Relaxed crystal structures

Cu2ZnI4 (P-42m), relaxed in r2SCAN+rVV10:
{"group": "P-42m", "cell": {"a": 5.996, "c": 5.88}, "sites": [["Cu", "2e", 0.5, 0, 0], ["Zn", "1b", 0.5, 0.5, 0.5], ["I", "4n", 0.2419, 0.2419, 0.2543]]}

CuMgI3 (P-3m1), relaxed in r2SCAN+rVV10:
{"group": "P-3m1", "cell": {"a": 4.131, "c": 20.975}, "sites": [["Cu", "2d", "1/3", "2/3", 0.9675], ["Mg", "2c", 0, 0, 0.3355], ["I", "2d", "1/3", "2/3", 0.0902], ["I", "2d", "1/3", "2/3", 0.7445], ["I", "2d", "1/3", "2/3", 0.4154]]}

CaCuI3 (P-3m1), relaxed in r2SCAN+rVV10:
{"group": "P-3m1", "cell": {"a": 4.301, "c": 21.354}, "sites": [["Cu", "2d", "1/3", "2/3", 0.9647], ["Ca", "2c", 0, 0, 0.3323], ["I", "2d", "1/3", "2/3", 0.0856], ["I", "2d", "1/3", "2/3", 0.7543], ["I", "2d", "1/3", "2/3", 0.4189]]}

CuMgI3 (C222), relaxed in r2SCAN+rVV10:
{"group": "C222", "cell": {"a": 18.243, "b": 6.056, "c": 6.154}, "sites": [["Cu", "2a", 0, 0, 0], ["Cu", "2c", 0.5, 0, 0.5], ["Mg", "4e", 0.3361, 0, 0], ["I", "8l", 0.0805, 0.2369, 0.263], ["I", "4k", 0.25, 0.25, 0.7319]]}

CuMgI3 (R-3m), relaxed in r2SCAN+rVV10:
{"group": "R-3m", "cell": {"a": 4.133, "c": 62.925}, "sites": [["Cu", "6c", 0, 0, 0.3224], ["Mg", "6c", 0, 0, 0.4452], ["I", "6c", 0, 0, 0.3634], ["I", "6c", 0, 0, 0.0852], ["I", "6c", 0, 0, 0.8052]]}
